Relaxed point defects in WN20In18 (Pmn21)

Each is one defect in a periodic cell, named by the atoms that it adds and removes. Nearby atoms may have rearranged, and its site needn't be the most stable one. Unless it was free, the lattice is the bulk crystal's, which may come from another functional.

One interstitial Cu atom (CuIn72N80W4), relaxed in r2SCAN with the lattice free:
157
Lattice="-7.0992 -0.0013 -5.7063 7.0992 -0.0013 -5.7064 -0.0001 -30.3741 17.1122" pbc="T T T"
N 3.564 -1.193 -6.786
N -3.536 -1.072 -6.685
N 0.015 -6.979 -6.39
N -1.748 -3.911 -6.392
N 1.767 -3.889 -6.368
N 0.008 -0.781 -6.171
In -3.536 -4.935 -5.691
In 0.013 -4.948 -5.701
In 3.564 -4.921 -5.698
In -5.314 -1.883 -5.73
In -1.757 -1.883 -5.73
In 1.796 -1.839 -5.717
In 5.331 -1.839 -5.717
N -5.033 -1.888 -3.584
N -2.038 -1.888 -3.584
N 2.067 -1.861 -3.56
N 5.061 -1.86 -3.56
N 0.014 -11.079 -3.545
N -1.754 -7.998 -3.538
N 1.783 -7.997 -3.538
N -3.536 -4.945 -3.522
N 0.012 -4.891 -3.531
N 3.564 -4.946 -3.532
In 0.014 -13.134 -2.863
In -1.758 -10.06 -2.858
In 1.786 -10.059 -2.858
In 0.015 -6.977 -2.851
W -3.536 -1.028 -2.923
W 3.564 -1.004 -2.872
In -3.536 -6.998 -2.849
In 3.564 -6.996 -2.849
In -5.304 -3.918 -2.823
In -1.767 -3.918 -2.823
In 1.796 -3.913 -2.848
In 5.331 -3.913 -2.848
N -1.76 -16.208 -0.694
N 1.789 -16.208 -0.694
N -3.536 -13.129 -0.694
N 0.014 -13.129 -0.694
N 3.564 -13.129 -0.694
N 1.789 -10.051 -0.69
N 5.338 -10.051 -0.69
N -5.309 -10.049 -0.689
N -1.762 -10.049 -0.689
N -3.536 -6.962 -0.68
N 0.013 -6.978 -0.683
N 3.564 -6.97 -0.68
N -1.739 -3.887 -0.661
N 1.776 -3.91 -0.685
N 0.02 -0.78 -0.465
In 0.015 -17.232 -0.009
In -1.761 -14.158 -0.01
In 1.789 -14.158 -0.01
In -3.536 -11.085 -0.007
In 0.014 -11.084 -0.007
In 3.564 -11.085 -0.007
In -5.307 -8.009 0
In -1.764 -8.009 0
In 1.79 -8.012 -0.001
In 5.337 -8.012 -0.001
In 0.015 -4.946 0.006
N 0.015 -23.399 2.176
N -1.759 -20.309 2.165
N 1.788 -20.311 2.164
N -3.536 -17.233 2.16
N 0.014 -17.231 2.159
N 3.564 -17.233 2.159
N -5.31 -14.154 2.159
N -1.762 -14.154 2.159
N 1.79 -14.154 2.159
N 5.338 -14.154 2.159
N -3.536 -11.073 2.162
N 0.014 -11.078 2.161
N 3.564 -11.072 2.162
N -1.755 -7.996 2.168
N 1.782 -7.996 2.168
N 0.016 -4.89 2.176
In -3.536 -19.278 2.847
In 0.015 -19.275 2.847
In 3.564 -19.279 2.846
In -5.31 -16.204 2.843
In -1.761 -16.204 2.843
In 1.79 -16.204 2.843
In 5.338 -16.204 2.843
In -3.536 -13.13 2.844
In 0.014 -13.133 2.844
In 3.564 -13.13 2.844
In -1.758 -10.058 2.848
In 1.786 -10.058 2.848
In -1.755 -22.348 2.856
In 1.785 -22.35 2.854
In 0.013 -6.976 2.855
N 0.03 -25.43 5.036
N -1.764 -22.374 5.025
N 1.793 -22.361 5.022
N -3.536 -19.287 5.016
N 0.012 -19.288 5.016
N 3.564 -19.282 5.015
N -1.761 -16.207 5.012
N 1.788 -16.207 5.012
N 0.014 -13.128 5.013
W 0.104 -29.341 5.673
In -1.74 -26.451 5.734
In 1.801 -26.449 5.727
In -3.536 -23.392 5.711
In 0.02 -23.371 5.713
In 3.564 -23.375 5.713
In -5.309 -20.308 5.702
In -1.762 -20.308 5.702
In 1.79 -20.3 5.703
In 5.337 -20.3 5.703
In -3.536 -17.231 5.697
In 0.013 -17.231 5.697
In 3.564 -17.228 5.697
In -1.761 -14.157 5.696
In 1.789 -14.157 5.696
In 0.015 -11.083 5.699
N 0.021 -29.101 7.5
N -5.29 -26.463 7.896
N -1.782 -26.463 7.896
N 1.818 -26.445 7.889
N 5.309 -26.445 7.889
N -3.536 -23.378 7.876
N 0.013 -23.398 7.882
N 3.564 -23.37 7.88
N -1.76 -20.31 7.87
N 1.787 -20.308 7.871
N 0.014 -17.23 7.866
In -1.771 -28.509 8.528
In 1.797 -28.488 8.537
In -3.536 -25.406 8.565
In 0.017 -25.438 8.573
In 3.564 -25.396 8.576
In -1.757 -22.349 8.56
In 1.783 -22.346 8.562
In 0.013 -19.274 8.553
N 1.376 -28.455 10.639
N 5.751 -28.455 10.639
N -5.356 -28.582 10.74
N -1.715 -28.582 10.74
N -3.536 -25.453 10.732
N 3.564 -25.49 10.748
N -0.002 -25.429 10.743
N -1.765 -22.36 10.729
N 1.792 -22.373 10.731
N 0.016 -19.287 10.722
W -0.076 -29.339 11.38
In 1.768 -26.45 11.441
In -1.773 -26.447 11.434
In 0.008 -23.37 11.419
Cu -3.535 -29.379 11.497
N 0.007 -29.099 13.206
N -3.536 -29.557 13.586
N 3.563 -29.583 13.698
In -1.769 -28.487 14.244
In 1.799 -28.507 14.235
In 0.011 -25.436 14.279
